Relaxed structures from a DFT study of the I2 stacking fault on (0001) in a random wurtzite Ga0.917Sc0.083N alloy

They can include metastable forms and reference structures, such as a clean host or a free molecule. Learned potentials proposed many of the starting structures, and made any amorphous part.

The alloy (Ga66N72Sc6), relaxed in r2SCAN:
144
Lattice="9.6379 -5.5645 0 0 11.1289 0 0 1.8548 15.6186" pbc="T T T"
Sc 6.393 3.704 0.227
Ga 8.07 -4.587 0.324
Ga 6.425 -1.848 0.335
Ga 1.614 0.934 0.309
Ga 4.8 0.894 0.317
Ga 8.043 0.897 0.318
Ga 0.003 3.71 0.32
Ga 3.169 3.717 0.312
Ga 1.602 6.486 0.324
Ga 4.786 6.508 0.33
Ga 0.064 9.265 0.309
Ga 3.221 9.274 0.335
N 0.103 9.209 2.249
N 6.431 -1.829 2.282
N 1.603 0.938 2.265
N 4.801 0.919 2.271
N 8.037 0.932 2.289
N 0.008 3.73 2.274
N 3.191 3.702 2.271
N 6.335 3.664 2.286
N 1.615 6.466 2.281
N 4.827 6.478 2.282
N 8.046 6.61 2.262
N 3.24 9.268 2.313
Ga 4.848 -0.911 2.915
Ga 8.041 -0.925 2.918
Ga 6.403 1.835 2.917
Ga 0.015 1.896 2.924
Ga 3.208 1.855 2.912
Ga 1.607 4.624 2.919
Ga 4.783 4.624 2.931
Sc 8.042 4.643 2.894
Ga 0.027 7.395 2.934
Ga 3.22 7.387 2.903
Ga 6.418 7.452 2.907
Ga 1.622 10.215 2.897
N 3.227 7.307 4.839
N 1.514 10.27 4.837
N 9.625 -3.686 4.882
N 4.917 -0.873 4.853
N 8.052 -0.933 4.872
N 3.208 1.851 4.871
N 6.426 1.869 4.875
N 1.605 4.596 4.87
N 4.813 4.614 4.89
N 0.008 7.42 4.925
N 6.417 7.428 4.872
N 7.997 4.658 4.96
Ga 6.453 -1.848 5.52
Ga 4.827 0.946 5.51
Ga 8.003 0.911 5.501
Ga 1.583 0.958 5.516
Ga 0 3.714 5.527
Ga 3.214 3.695 5.528
Ga 6.413 3.707 5.539
Ga 9.611 3.754 5.528
Ga 1.637 6.431 5.494
Ga 4.836 6.458 5.519
Ga 8.022 6.521 5.531
Sc 3.21 9.272 5.475
N 7.924 0.869 7.445
N 1.728 6.408 7.429
N 6.408 -1.866 7.483
N 1.606 0.947 7.477
N 4.779 0.911 7.461
N 0 3.72 7.486
N 3.234 3.685 7.488
N 6.423 3.707 7.498
N 9.635 3.827 7.473
N 4.85 6.48 7.483
N 8.025 6.544 7.48
N 3.202 9.264 7.551
Sc 0.024 7.398 8.03
Ga 4.813 -0.929 8.13
Ga 8.007 -0.948 8.12
Ga 3.207 1.845 8.122
Ga 6.369 1.838 8.093
Ga 0.003 1.867 8.116
Ga 1.634 4.601 8.12
Ga 4.824 4.633 8.133
Ga 8.015 4.701 8.104
Ga 3.247 7.394 8.124
Ga 6.423 7.428 8.132
Ga 1.61 10.236 8.145
N 6.332 1.82 10.033
N 4.811 -0.934 10.09
N 8.027 -0.928 10.085
N 3.195 1.843 10.083
N 0.018 1.867 10.07
N 1.615 4.612 10.081
N 4.822 4.643 10.1
N 8.025 4.755 10.064
N 0.078 7.368 10.1
N 3.217 7.397 10.077
N 6.416 7.443 10.099
N 1.604 10.204 10.105
Ga 8.053 -2.789 10.708
Ga 3.213 -0.003 10.734
Ga 6.407 0.006 10.706
Ga 1.611 2.774 10.728
Ga 4.784 2.777 10.716
Sc 8.023 2.793 10.725
Ga 0.017 5.536 10.732
Ga 3.203 5.553 10.723
Ga 1.633 8.338 10.735
Ga 4.792 8.343 10.708
Ga 0.011 11.159 10.728
Ga 6.414 5.601 10.752
N 8.128 -2.829 12.655
N 3.222 -0.003 12.694
N 9.635 -0.012 12.694
N 6.43 0.104 12.658
N 1.631 2.771 12.688
N 4.805 2.794 12.678
N 3.179 5.544 12.677
N 6.423 5.573 12.75
N 1.596 8.343 12.699
N 4.723 8.312 12.651
N 0.03 11.115 12.694
N 8.045 2.796 12.785
Sc 6.426 -1.856 13.316
Ga 1.627 0.927 13.336
Ga 4.813 0.952 13.331
Ga 0.04 3.7 13.326
Ga 3.212 3.71 13.332
Ga 6.413 3.68 13.344
Ga 1.593 6.49 13.332
Ga 4.751 6.494 13.308
Ga 8.09 6.488 13.337
Ga 3.182 9.274 13.341
Ga 8.044 0.94 13.355
Ga 0.013 9.276 13.359
N 4.69 6.558 15.248
N 1.645 0.938 15.294
N 4.813 0.906 15.295
N 8.039 0.9 15.31
N 6.416 3.581 15.278
N 0.029 3.73 15.282
N 3.217 3.715 15.291
N 1.58 6.499 15.289
N 8.143 6.55 15.304
N 0.005 9.269 15.308
N 3.191 9.293 15.307
N 6.418 -1.856 15.374

The alloy (Ga66N72Sc6), relaxed in r2SCAN:
144
Lattice="9.6379 -5.5645 0 0 11.1289 0 1.6063 -0.9274 15.6196" pbc="T T T"
Sc 6.393 3.705 0.221
Ga 8.07 -4.585 0.321
Ga 3.222 -1.855 0.335
Ga 9.641 -1.855 0.322
Ga 6.424 -1.849 0.338
Ga 1.614 0.937 0.308
Ga 4.801 0.894 0.315
Ga 8.043 0.896 0.318
Ga 3.167 3.717 0.314
Ga 1.602 6.486 0.323
Ga 4.783 6.51 0.33
Ga 0.066 9.266 0.309
N 9.742 3.645 2.249
N 8.047 -4.518 2.259
N 3.241 -1.862 2.313
N 6.43 -1.829 2.284
N 9.646 -1.834 2.276
N 1.603 0.941 2.265
N 4.802 0.92 2.267
N 8.038 0.932 2.288
N 3.19 3.702 2.274
N 6.335 3.663 2.28
N 1.615 6.467 2.279
N 4.825 6.48 2.281
Ga 6.418 -3.679 2.905
Ga 9.652 -3.669 2.925
Ga 1.623 -0.912 2.895
Ga 4.846 -0.908 2.915
Ga 8.041 -0.924 2.919
Ga 6.403 1.835 2.915
Ga 9.666 1.831 2.933
Ga 3.21 1.852 2.912
Ga 1.605 4.627 2.922
Ga 4.785 4.624 2.928
Sc 8.04 4.644 2.888
Ga 3.217 7.386 2.905
N 1.517 -0.856 4.834
N 3.222 7.305 4.842
N 9.622 -3.689 4.884
N 4.914 -0.867 4.853
N 8.051 -0.931 4.873
N 3.214 1.844 4.871
N 6.427 1.868 4.873
N 9.646 1.858 4.923
N 1.603 4.601 4.875
N 4.817 4.613 4.885
N 6.417 7.422 4.87
N 7.995 4.658 4.953
Ga 8.022 -4.615 5.539
Ga 6.448 -1.852 5.506
Ga 9.637 -1.852 5.527
Ga 4.836 0.948 5.525
Ga 8.005 0.915 5.502
Ga 1.584 0.96 5.517
Ga 3.216 3.692 5.512
Ga 6.416 3.703 5.539
Ga 9.612 3.76 5.516
Ga 1.63 6.438 5.509
Ga 4.832 6.457 5.516
Sc 3.211 9.272 5.474
N 7.931 0.875 7.446
N 8.022 -4.602 7.496
N 6.394 -1.878 7.459
N 9.636 -1.847 7.486
N 4.804 0.918 7.488
N 1.608 0.956 7.48
N 3.238 3.677 7.46
N 6.427 3.701 7.499
N 9.641 3.848 7.453
N 1.705 6.425 7.456
N 4.838 6.476 7.478
N 3.206 9.265 7.549
Sc 9.639 1.881 8.05
Ga 9.636 -3.699 8.124
Ga 7.987 -0.956 8.088
Ga 1.619 -0.886 8.133
Ga 4.817 -0.933 8.133
Ga 3.215 1.848 8.121
Ga 6.398 1.847 8.133
Ga 1.649 4.594 8.101
Ga 4.817 4.623 8.111
Ga 8.017 4.677 8.12
Ga 3.245 7.398 8.138
Ga 6.414 7.421 8.121
N 7.94 -0.964 10.03
N 1.694 4.575 10.049
N 9.634 -3.708 10.087
N 1.622 -0.912 10.086
N 4.809 -0.935 10.092
N 3.222 1.831 10.081
N 6.43 1.86 10.102
N 9.636 1.954 10.127
N 4.82 4.618 10.065
N 8.023 4.659 10.095
N 3.217 7.404 10.1
N 6.408 7.409 10.082
Ga 9.655 -5.57 10.712
Ga 8.007 -2.78 10.701
Ga 3.221 -0.006 10.731
Ga 6.398 -0.004 10.72
Sc 9.64 -0.014 10.732
Ga 1.625 2.753 10.722
Ga 4.81 2.774 10.718
Ga 3.237 5.546 10.726
Ga 6.396 5.558 10.702
Ga 4.817 8.343 10.732
Ga 1.629 8.373 10.741
Ga 8.02 2.819 10.767
N 6.324 5.53 12.645
N 9.73 -5.607 12.659
N 4.827 -2.783 12.693
N 8.033 -2.679 12.655
N 3.238 -0.006 12.691
N 6.414 0.014 12.681
N 1.601 2.777 12.686
N 4.784 2.766 12.673
N 3.194 5.557 12.691
N 1.645 8.337 12.704
N 9.654 0.008 12.791
N 8.025 2.796 12.762
Ga 3.237 -1.85 13.342
Ga 6.419 -1.83 13.331
Ga 1.646 0.922 13.323
Ga 4.82 0.932 13.332
Ga 8.024 0.898 13.344
Ga 3.197 3.708 13.332
Ga 6.353 3.715 13.312
Ga 9.698 3.708 13.339
Ga 4.782 6.491 13.335
Sc 8.026 6.49 13.316
Ga 9.648 -1.847 13.359
Ga 1.619 6.495 13.361
N 6.42 -1.877 15.295
N 9.644 -1.885 15.313
N 3.254 -1.842 15.299
N 8.024 0.798 15.278
N 4.825 0.935 15.292
N 1.636 0.95 15.28
N 3.185 3.716 15.289
N 6.293 3.777 15.251
N 9.751 3.769 15.306
N 1.611 6.487 15.31
N 4.795 6.511 15.303
N 8.022 6.491 15.375

The alloy (Ga66N72Sc6), relaxed in r2SCAN:
144
Lattice="9.6379 -5.5645 0 0 11.1289 0 -1.6063 -0.9274 15.6195" pbc="T T T"
Sc 6.392 3.703 0.225
Ga 8.068 -4.584 0.322
Ga 3.221 -1.855 0.337
Ga 6.425 -1.848 0.338
Ga 1.613 0.936 0.307
Ga 4.8 0.895 0.317
Ga 8.042 0.896 0.316
Ga 0.002 3.709 0.322
Ga 3.168 3.715 0.313
Ga 1.601 6.485 0.321
Ga 4.784 6.508 0.329
Ga 0.064 9.265 0.307
N 0.104 9.208 2.246
N 8.046 -4.518 2.26
N 3.241 -1.861 2.317
N 6.431 -1.828 2.285
N 1.604 0.94 2.264
N 4.802 0.921 2.271
N 8.037 0.932 2.286
N 0.008 3.73 2.276
N 3.191 3.702 2.272
N 6.335 3.663 2.285
N 1.615 6.466 2.277
N 4.826 6.479 2.281
Ga 6.418 -3.678 2.908
Ga 1.62 -0.912 2.894
Ga 4.849 -0.907 2.918
Ga 8.042 -0.924 2.919
Ga 6.404 1.835 2.918
Ga 0.015 1.893 2.923
Ga 3.209 1.854 2.915
Ga 1.607 4.626 2.919
Ga 4.783 4.624 2.929
Sc 8.042 4.644 2.889
Ga 0.027 7.394 2.93
Ga 3.217 7.384 2.903
N 1.511 -0.856 4.833
N 3.221 7.301 4.839
N 6.418 -3.703 4.875
N 4.921 -0.865 4.858
N 8.055 -0.931 4.873
N 3.212 1.85 4.876
N -0.013 1.871 4.88
N 6.43 1.871 4.876
N 1.607 4.6 4.871
N 4.812 4.616 4.886
N 0.006 7.419 4.917
N 7.999 4.657 4.953
Ga 8.024 -4.614 5.536
Sc 3.208 -1.858 5.455
Ga 6.456 -1.848 5.517
Ga 8.006 0.914 5.506
Ga 1.586 0.957 5.521
Ga 4.835 0.954 5.523
Ga 0.005 3.708 5.515
Ga 3.214 3.697 5.526
Ga 6.413 3.711 5.53
Ga 1.628 6.436 5.504
Ga 4.832 6.459 5.519
Ga -0.026 9.313 5.52
N 1.704 6.421 7.447
N 8.025 -4.602 7.491
N 3.189 -1.869 7.523
N 6.41 -1.866 7.479
N 1.614 0.948 7.486
N 4.8 0.928 7.483
N 7.926 0.871 7.454
N 0.01 3.702 7.465
N 3.232 3.689 7.484
N 6.42 3.721 7.484
N 4.84 6.484 7.483
N 0.001 9.384 7.46
Ga 6.421 -3.704 8.126
Ga 8.031 -0.965 8.098
Ga 1.609 -0.897 8.136
Ga 4.797 -0.934 8.101
Ga 0.002 1.857 8.122
Ga 3.216 1.855 8.133
Ga 6.391 1.875 8.114
Ga 1.627 4.6 8.11
Ga 4.819 4.636 8.129
Ga 8.022 4.674 8.104
Sc 0.002 7.413 8.075
Ga 3.239 7.401 8.127
N 4.736 -0.957 10.043
N 8.119 -0.987 10.048
N 6.418 -3.706 10.089
N 1.588 -0.932 10.095
N 0.008 1.834 10.081
N 3.218 1.859 10.101
N 6.421 1.966 10.07
N 1.61 4.614 10.066
N 4.81 4.656 10.096
N 8.045 4.65 10.066
N 3.201 7.403 10.09
N 0.002 7.411 10.16
Ga 4.797 -2.776 10.706
Ga 8.048 -2.809 10.721
Ga 0 -0.005 10.728
Ga 3.184 -0.004 10.722
Sc 6.433 0.003 10.713
Ga 1.598 2.77 10.719
Ga 8.044 2.814 10.74
Ga 0.026 5.543 10.738
Ga 3.185 5.554 10.707
Ga 6.444 5.559 10.707
Ga 1.61 8.345 10.747
Ga 4.81 2.816 10.754
N 3.113 5.527 12.649
N 8.027 -2.787 12.685
N 4.821 -2.677 12.659
N 0.022 -0.009 12.689
N 3.201 0.013 12.682
N 1.573 2.762 12.674
N 8.057 2.773 12.704
N -0.016 5.549 12.7
N 6.518 5.521 12.655
N 1.62 8.348 12.705
N 6.443 0.013 12.776
N 4.817 2.792 12.751
Ga 8.069 -4.642 13.323
Ga 3.209 -1.828 13.339
Ga 1.606 0.927 13.332
Ga 4.812 0.897 13.34
Ga -0.014 3.702 13.335
Ga 3.143 3.71 13.309
Ga 6.48 3.71 13.342
Ga 1.571 6.49 13.339
Sc 4.814 6.491 13.316
Ga 0.021 9.276 13.339
Ga 6.437 -1.842 13.353
Ga 8.045 0.93 13.358
N 3.082 3.775 15.249
N 8.059 -4.615 15.28
N 3.208 -1.876 15.301
N 6.432 -1.883 15.309
N 4.81 0.797 15.275
N 1.611 0.933 15.291
N 8.035 0.922 15.307
N -0.028 3.714 15.291
N 6.534 3.769 15.308
N 1.583 6.51 15.306
N 0.039 9.285 15.297
N 4.809 6.492 15.375

The alloy (Ga66N72Sc6), relaxed in r2SCAN:
144
Lattice="9.6379 -5.5645 0 0 11.1289 0 1.6063 0.9274 15.6188" pbc="T T T"
Ga 8.068 -4.587 0.319
Ga 9.643 -1.853 0.32
Ga 6.428 -1.845 0.335
Ga 1.614 0.934 0.304
Ga 4.808 0.896 0.309
Ga 8.04 0.897 0.32
Ga 3.177 3.717 0.306
Sc 6.395 3.7 0.277
Ga 1.594 6.486 0.316
Ga 4.787 6.506 0.322
Ga 0.054 9.259 0.298
Ga 3.213 9.269 0.337
N 9.741 3.64 2.242
N 6.435 -1.827 2.283
N 9.646 -1.832 2.275
N 1.604 0.94 2.261
N 4.807 0.923 2.267
N 8.038 0.932 2.29
N 3.195 3.704 2.268
N 6.341 3.663 2.323
N 1.612 6.468 2.276
N 4.827 6.479 2.276
N 8.048 6.611 2.257
N 3.24 9.268 2.312
Ga 9.654 -3.669 2.921
Ga 4.847 -0.909 2.91
Ga 8.043 -0.923 2.924
Ga 6.407 1.828 2.933
Ga 9.664 1.83 2.936
Ga 3.211 1.855 2.907
Ga 1.609 4.627 2.915
Ga 4.781 4.628 2.936
Sc 8.052 4.649 2.901
Ga 3.219 7.387 2.898
Ga 6.42 7.451 2.902
Ga 1.622 10.215 2.89
N 4.915 -0.87 4.849
N 3.226 7.309 4.833
N 1.516 10.274 4.828
N 9.623 -3.689 4.88
N 8.053 -0.929 4.882
N 3.211 1.851 4.867
N 6.431 1.863 4.89
N 9.644 1.855 4.931
N 1.606 4.6 4.867
N 4.811 4.617 4.89
N 6.42 7.424 4.869
N 7.999 4.659 4.961
Ga 6.449 -1.851 5.512
Ga 9.643 -1.854 5.523
Ga 4.827 0.947 5.516
Ga 8.007 0.911 5.529
Ga 1.585 0.96 5.514
Ga 3.213 3.696 5.523
Ga 6.413 3.708 5.532
Ga 9.616 3.758 5.519
Ga 1.639 6.436 5.497
Ga 4.834 6.462 5.516
Ga 8.024 6.518 5.539
Sc 3.21 9.274 5.473
N 1.73 6.422 7.435
N 6.398 -1.876 7.469
N 9.649 -1.854 7.479
N 4.782 0.92 7.469
N 7.929 0.868 7.494
N 1.609 0.955 7.475
N 3.233 3.689 7.478
N 6.419 3.711 7.486
N 9.647 3.843 7.454
N 4.845 6.483 7.476
N 8.026 6.527 7.494
N 3.201 9.272 7.549
Sc 9.674 1.868 8.034
Ga 9.64 -3.705 8.126
Ga 8.008 -0.987 8.105
Ga 4.813 -0.923 8.126
Ga 3.206 1.856 8.126
Ga 6.361 1.86 8.109
Ga 1.639 4.612 8.112
Ga 4.819 4.637 8.122
Ga 8.018 4.669 8.103
Ga 3.254 7.405 8.133
Ga 6.421 7.419 8.129
Ga 1.613 10.249 8.143
N 8.026 -1.061 10.049
N 9.642 -3.731 10.085
N 4.81 -0.914 10.078
N 3.187 1.865 10.085
N 6.314 1.906 10.05
N 9.729 1.903 10.097
N 1.62 4.643 10.066
N 8.027 4.619 10.064
N 4.806 4.655 10.08
N 3.233 7.424 10.089
N 6.418 7.397 10.089
N 1.609 10.227 10.099
Ga 6.388 -1.88 10.708
Ga 9.67 -1.876 10.696
Ga 1.605 0.936 10.733
Ga 4.777 0.938 10.725
Sc 8.017 0.91 10.676
Ga 3.218 3.716 10.719
Ga 6.402 3.727 10.709
Ga 9.651 3.733 10.732
Ga 1.642 6.495 10.731
Ga 4.815 6.493 10.723
Ga 8.032 6.463 10.703
Ga 3.207 9.281 10.713
N 9.735 -1.81 12.647
N 6.325 -1.814 12.658
N 1.617 0.939 12.689
N 4.805 0.941 12.688
N 8.026 0.892 12.749
N 3.243 3.721 12.679
N 6.427 3.691 12.678
N 9.637 3.701 12.7
N 8.035 6.387 12.657
N 1.623 6.498 12.691
N 4.805 6.504 12.676
N 3.185 9.283 12.681
Sc 8.031 -2.78 13.309
Ga 3.215 0.002 13.328
Ga 6.392 0.006 13.346
Ga 9.666 0.01 13.34
Ga 8.032 2.75 13.322
Ga 1.649 2.798 13.317
Ga 4.825 2.784 13.325
Ga 6.392 5.55 13.295
Ga 3.216 5.567 13.329
Ga 9.668 5.553 13.328
Ga 1.601 8.342 13.324
Ga 4.775 8.356 13.328
N 6.317 5.62 15.242
N 3.243 0.006 15.289
N 6.411 -0.026 15.307
N 9.649 -0.022 15.302
N 8.031 2.671 15.267
N 1.634 2.805 15.276
N 4.825 2.786 15.288
N 3.192 5.569 15.287
N 9.732 5.618 15.301
N 1.6 8.335 15.284
N 4.793 8.36 15.298
N 8.024 -2.779 15.374

The alloy (Ga66N72Sc6), relaxed in r2SCAN:
144
Lattice="9.6379 -5.5645 0 0 11.1289 0 -1.6063 0.9274 15.6205" pbc="T T T"
Ga 8.067 -4.587 0.315
Ga 3.218 -1.857 0.328
Ga 6.422 -1.849 0.338
Ga 1.614 0.939 0.306
Ga 4.81 0.894 0.302
Ga 8.04 0.898 0.32
Ga 0.001 3.714 0.315
Ga 3.181 3.716 0.314
Sc 6.399 3.691 0.269
Ga 1.596 6.489 0.318
Ga 4.787 6.503 0.324
Ga 0.057 9.267 0.306
N 0.103 9.21 2.249
N 8.047 -4.518 2.254
N 3.241 -1.86 2.306
N 6.431 -1.828 2.285
N 1.604 0.942 2.262
N 4.807 0.922 2.261
N 8.036 0.933 2.29
N 0.006 3.734 2.272
N 3.195 3.703 2.273
N 6.34 3.661 2.316
N 1.613 6.47 2.277
N 4.825 6.478 2.278
Ga 6.419 -3.679 2.902
Ga 1.624 -0.912 2.891
Ga 4.845 -0.909 2.911
Ga 8.041 -0.923 2.922
Ga 6.405 1.828 2.932
Ga 0.014 1.897 2.918
Ga 3.213 1.854 2.907
Ga 1.607 4.628 2.913
Ga 4.782 4.627 2.937
Sc 8.048 4.65 2.899
Ga 0.026 7.396 2.936
Ga 3.219 7.389 2.899
N 1.518 -0.857 4.831
N 4.914 -0.87 4.85
N 3.226 7.31 4.835
N 6.42 -3.706 4.869
N 8.053 -0.929 4.879
N 3.213 1.85 4.867
N -0.015 1.875 4.876
N 6.429 1.863 4.888
N 1.606 4.601 4.865
N 4.812 4.616 4.892
N 0.007 7.42 4.931
N 7.998 4.66 4.958
Ga 8.024 -4.611 5.539
Ga 6.449 -1.852 5.51
Ga 4.827 0.945 5.519
Ga 8.006 0.912 5.524
Ga 1.584 0.961 5.51
Ga 0.006 3.711 5.519
Ga 3.211 3.695 5.522
Ga 6.414 3.707 5.533
Ga 1.639 6.435 5.499
Ga 4.835 6.461 5.516
Ga -0.024 9.324 5.517
Sc 3.21 9.274 5.48
N 1.73 6.419 7.44
N 8.026 -4.6 7.494
N 6.402 -1.877 7.468
N 4.784 0.915 7.474
N 7.929 0.87 7.485
N 1.607 0.957 7.47
N 0.013 3.71 7.472
N 3.228 3.685 7.478
N 6.422 3.71 7.487
N 4.846 6.479 7.477
N 0.002 9.41 7.453
N 3.202 9.269 7.557
Sc 0.033 7.434 8.03
Ga 8.015 -0.981 8.094
Ga 1.607 -0.877 8.134
Ga 4.82 -0.93 8.131
Ga 0.002 1.862 8.125
Ga 3.205 1.851 8.125
Ga 6.364 1.858 8.111
Ga 1.635 4.607 8.119
Ga 4.817 4.628 8.115
Ga 8.016 4.675 8.114
Ga 3.255 7.399 8.137
Ga 6.421 7.418 8.129
N 8.044 -1.042 10.03
N 1.598 -0.895 10.083
N 4.826 -0.934 10.089
N 0.005 1.84 10.082
N 3.188 1.852 10.084
N 6.319 1.904 10.054
N 1.611 4.636 10.08
N 4.801 4.633 10.068
N 8.02 4.64 10.081
N 3.239 7.414 10.096
N 6.415 7.397 10.089
N 0.086 7.479 10.092
Ga 8.033 -4.636 10.717
Ga 6.436 -1.879 10.705
Ga 1.599 0.936 10.735
Ga 4.782 0.921 10.717
Sc 8.023 0.92 10.692
Ga 0.017 3.684 10.713
Ga 3.211 3.702 10.718
Ga 6.401 3.728 10.716
Ga 1.634 6.498 10.723
Ga 4.823 6.46 10.717
Ga 0.006 9.308 10.732
Ga 3.19 9.284 10.692
N 3.113 9.319 12.646
N 8.043 -4.625 12.678
N 6.513 -1.81 12.654
N 1.595 0.948 12.693
N 4.812 0.899 12.673
N 0.029 3.723 12.678
N 3.214 3.689 12.681
N 6.427 3.695 12.687
N 4.825 6.383 12.668
N 1.597 6.501 12.679
N -0.029 9.295 12.697
N 8.037 0.939 12.77
Ga 8.071 -2.766 13.313
Ga 0.004 0.013 13.334
Ga 3.185 0.01 13.324
Ga 6.436 0.01 13.347
Ga 4.821 2.744 13.301
Ga 1.612 2.788 13.331
Ga 8.027 2.788 13.349
Ga 3.182 5.545 13.302
Ga 6.46 5.549 13.324
Ga 0.005 5.569 13.345
Sc 4.811 8.347 13.312
Ga 1.565 8.359 13.324
N 4.821 2.66 15.248
N 3.109 5.616 15.249
N 8.059 -2.758 15.273
N 0.033 0.013 15.293
N 3.206 -0.024 15.291
N 6.423 -0.023 15.306
N 1.615 2.787 15.291
N 8.027 2.782 15.304
N -0.014 5.567 15.301
N 6.522 5.617 15.298
N 1.583 8.36 15.297
N 4.809 8.348 15.377

The alloy (Ga66N72Sc6), relaxed in r2SCAN:
144
Lattice="9.6379 -5.5645 0 0 11.1289 0 0 -1.8548 15.6202" pbc="T T T"
Ga 8.069 -4.581 0.326
Ga 3.218 -1.859 0.329
Ga 6.427 -1.844 0.328
Ga 1.61 0.935 0.305
Ga 4.8 0.89 0.313
Ga 8.04 0.896 0.32
Ga 0.002 3.718 0.312
Ga 3.177 3.717 0.303
Sc 6.397 3.69 0.269
Ga 1.603 6.485 0.324
Ga 4.792 6.503 0.325
Ga 0.058 9.261 0.302
N 0.104 9.205 2.244
N 8.048 -4.516 2.263
N 3.241 -1.861 2.306
N 6.434 -1.826 2.277
N 1.603 0.94 2.261
N 4.804 0.92 2.268
N 8.037 0.932 2.29
N 0.007 3.735 2.269
N 3.194 3.703 2.265
N 6.339 3.66 2.316
N 1.615 6.467 2.281
N 4.828 6.477 2.278
Ga 6.419 -3.676 2.903
Ga 1.624 -0.914 2.89
Ga 4.847 -0.911 2.91
Ga 8.042 -0.923 2.921
Ga 6.405 1.827 2.932
Ga 0.016 1.899 2.92
Ga 3.21 1.855 2.907
Ga 1.608 4.626 2.914
Ga 4.78 4.626 2.936
Sc 8.049 4.648 2.896
Ga 0.027 7.394 2.935
Ga 3.221 7.388 2.9
N 1.517 -0.857 4.829
N 4.916 -0.871 4.848
N 3.226 7.31 4.835
N 6.419 -3.704 4.87
N 9.624 -3.687 4.879
N 8.052 -0.929 4.877
N 3.212 1.852 4.867
N 6.43 1.863 4.889
N 1.606 4.6 4.866
N 4.811 4.616 4.89
N 0.006 7.421 4.929
N 7.999 4.659 4.958
Ga 8.024 -4.612 5.537
Sc 3.211 -1.854 5.476
Ga 6.45 -1.851 5.512
Ga 4.826 0.945 5.515
Ga 8.007 0.91 5.523
Ga 1.586 0.96 5.51
Ga 0.005 3.713 5.521
Ga 3.211 3.696 5.525
Ga 6.414 3.709 5.533
Ga 9.615 3.759 5.52
Ga 1.637 6.435 5.496
Ga 4.834 6.461 5.515
N 1.723 6.421 7.435
N 8.027 -4.6 7.492
N 6.401 -1.877 7.47
N 4.782 0.914 7.468
N 7.93 0.866 7.484
N 1.612 0.955 7.469
N 0.009 3.714 7.474
N 3.228 3.69 7.482
N 6.42 3.712 7.489
N 4.842 6.482 7.476
N 0.007 9.408 7.457
N 3.204 -1.856 7.551
Sc 0.029 7.433 8.039
Ga 6.42 -3.712 8.125
Ga 8.008 -0.983 8.107
Ga 1.615 -0.878 8.141
Ga 4.819 -0.928 8.133
Ga 0.008 1.864 8.115
Ga 3.208 1.854 8.124
Ga 6.364 1.853 8.099
Ga 1.631 4.612 8.118
Ga 4.817 4.636 8.123
Ga 8.019 4.675 8.111
Ga 3.247 7.405 8.127
N 6.319 1.892 10.034
N 6.414 -3.74 10.084
N 8.026 -1.05 10.051
N 1.615 -0.898 10.097
N 4.826 -0.929 10.091
N 0.021 1.845 10.066
N 3.195 1.863 10.083
N 1.601 4.643 10.079
N 8.026 4.639 10.08
N 4.803 4.65 10.083
N 3.217 7.424 10.079
N 0.078 7.472 10.103
Ga 8.053 -4.627 10.698
Ga 3.21 -1.85 10.711
Ga 6.412 -1.9 10.717
Ga 1.611 0.94 10.732
Ga 4.783 0.927 10.721
Sc 8.015 0.915 10.704
Ga 0.012 3.682 10.714
Ga 3.204 3.716 10.712
Ga 6.404 3.708 10.695
Ga 1.63 6.498 10.736
Ga 4.796 6.496 10.715
Ga 0.016 9.307 10.729
N 8.125 -4.588 12.646
N 6.42 -1.886 12.674
N 3.202 -1.842 12.678
N 1.633 0.944 12.688
N 4.815 0.904 12.685
N 6.43 3.603 12.654
N 0.012 3.723 12.679
N 3.199 3.722 12.667
N 1.588 6.496 12.699
N 4.727 6.532 12.662
N 0.01 9.292 12.691
N 8.027 0.909 12.789
Ga 4.791 -2.772 13.325
Ga 8.054 -2.767 13.319
Ga 0.039 0.021 13.321
Ga 3.213 -0.002 13.329
Ga 6.414 -0.046 13.33
Ga 1.607 2.792 13.325
Ga 4.786 2.766 13.292
Ga 8.064 2.775 13.347
Ga 3.179 5.571 13.335
Sc 6.429 5.564 13.312
Ga 1.611 8.353 13.325
Ga 0.003 5.556 13.353
N 4.714 2.836 15.241
N 4.81 -2.806 15.29
N 8.038 -2.799 15.286
N 6.414 -0.13 15.27
N 0.026 0.028 15.279
N 3.216 0.002 15.29
N 1.587 2.791 15.284
N 8.127 2.844 15.318
N 0.004 5.548 15.305
N 3.193 5.575 15.303
N 1.639 8.355 15.288
N 6.42 5.567 15.377
